Relaxed surfaces of N3HfY2 (C2/m)

Miller indices refer to the conventional cell with roughly a = 5.8 Å, b = 10.1 Å, c = 5.8 Å, beta = 109.5°. A slab's termination, or an adsorbate's site, needn't be the most stable one. Unless it was free, the lattice is the bulk crystal's, which may come from another functional.

A (10-1) slab (10 Hf, 30 N and 20 Y atoms), relaxed in r2SCAN:
60
Lattice="6.7354 0 0 0 10.0516 0 0 0 24.9862" pbc="T T F"
N 5.12 3.247 7.749
Y -0.001 5.026 7.741
N 5.12 6.805 7.749
N 1.516 0 7.753
N 5.197 0 7.796
Y 3.358 1.67 7.776
Y 3.356 5.026 7.76
Y 3.358 8.381 7.776
Hf 6.725 1.656 7.946
N 1.62 3.264 7.867
N 1.62 6.788 7.867
Hf 6.725 8.395 7.946
N 0.03 1.736 10.011
N 3.222 5.026 10.035
N 0.03 8.315 10.011
Hf 1.684 3.371 10.135
N 0.124 5.026 10.067
Hf 1.684 6.68 10.135
Y 1.693 0 10.166
Y 4.994 0 10.169
N 3.299 1.744 10.154
Y 5.027 3.374 10.159
Y 5.027 6.677 10.159
N 3.299 8.307 10.154
N 1.706 3.281 12.386
N 1.706 6.771 12.386
N 1.793 0 12.49
N 4.883 0 12.496
Hf 3.338 1.688 12.493
Y 6.706 1.667 12.493
Y 3.338 5.026 12.493
Y 6.706 5.026 12.493
Hf 3.338 8.364 12.493
Y 6.706 8.384 12.493
N 4.97 3.281 12.6
N 4.97 6.771 12.6
Y 1.682 0 14.817
Y 4.983 0 14.82
N 3.377 1.744 14.832
Y 1.649 3.374 14.827
Y 1.649 6.677 14.827
N 3.377 8.307 14.832
Hf 4.993 3.371 14.851
N 6.552 5.026 14.919
Hf 4.993 6.68 14.851
N 6.646 1.736 14.975
N 3.454 5.026 14.952
N 6.646 8.315 14.975
Hf 6.687 1.656 17.04
Hf 6.687 8.395 17.04
N 5.056 3.264 17.12
N 5.056 6.788 17.12
N 1.479 0 17.19
N 5.161 0 17.233
Y 3.318 1.67 17.21
N 1.556 3.247 17.237
Y 3.32 5.026 17.226
Y 6.677 5.026 17.246
N 1.556 6.805 17.237
Y 3.318 8.381 17.21

A (131) slab (10 Hf, 30 N and 20 Y atoms), relaxed in r2SCAN:
60
Lattice="7.5215 0 0 3.0424 9.0044 0 0 0 24.9962" pbc="T T F"
Y 6.404 7.868 7.738
Y 6.419 0.388 7.783
N 3.994 1.18 7.754
N 7.271 2.683 7.759
Y 4.886 3.374 7.783
N 2.507 4.056 7.807
Y 3.368 6.348 7.76
N 8.638 6.987 7.757
N 5.754 5.569 7.876
N 4.169 8.729 7.87
Hf 1.874 1.894 7.956
Hf 7.903 4.851 7.957
N 1.87 1.798 10.019
N 7.829 4.901 10.019
N 3.518 6.43 10.049
N 6.472 0.337 10.136
Y 4.161 1.108 10.148
Hf 5.637 5.638 10.142
N 6.303 7.818 10.07
Hf 4.157 8.595 10.137
Y 7.124 2.612 10.177
N 4.914 3.46 10.162
Y 2.668 4.145 10.197
Y 8.67 7.14 10.165
N 5.656 5.541 12.39
N 4.088 8.67 12.376
Hf 6.401 0.371 12.499
N 4.261 1.188 12.486
Y 1.895 1.879 12.498
N 7.05 2.57 12.511
Hf 4.91 3.387 12.498
Y 7.933 4.882 12.504
Y 3.416 6.381 12.498
Y 6.42 7.88 12.492
N 2.744 4.092 12.62
N 8.697 7.222 12.606
N 6.397 0.298 14.834
Y 4.187 1.146 14.82
Y 7.15 2.65 14.848
Y 5.683 5.622 14.832
Y 4.164 8.617 14.8
N 4.839 3.421 14.86
Hf 2.675 4.168 14.859
N 8.051 4.944 14.926
N 3.314 6.332 14.947
Hf 8.716 7.124 14.854
N 1.92 1.96 14.978
N 6.524 7.861 14.977
Hf 1.915 1.864 17.04
Hf 6.45 7.912 17.039
N 2.663 4.033 17.127
N 8.599 7.193 17.12
Y 6.425 0.384 17.213
N 4.04 1.074 17.237
N 7.317 2.578 17.242
Y 4.892 3.37 17.214
N 5.715 5.775 17.239
Y 3.464 6.415 17.236
N 4.325 8.706 17.189
Y 7.949 4.895 17.258
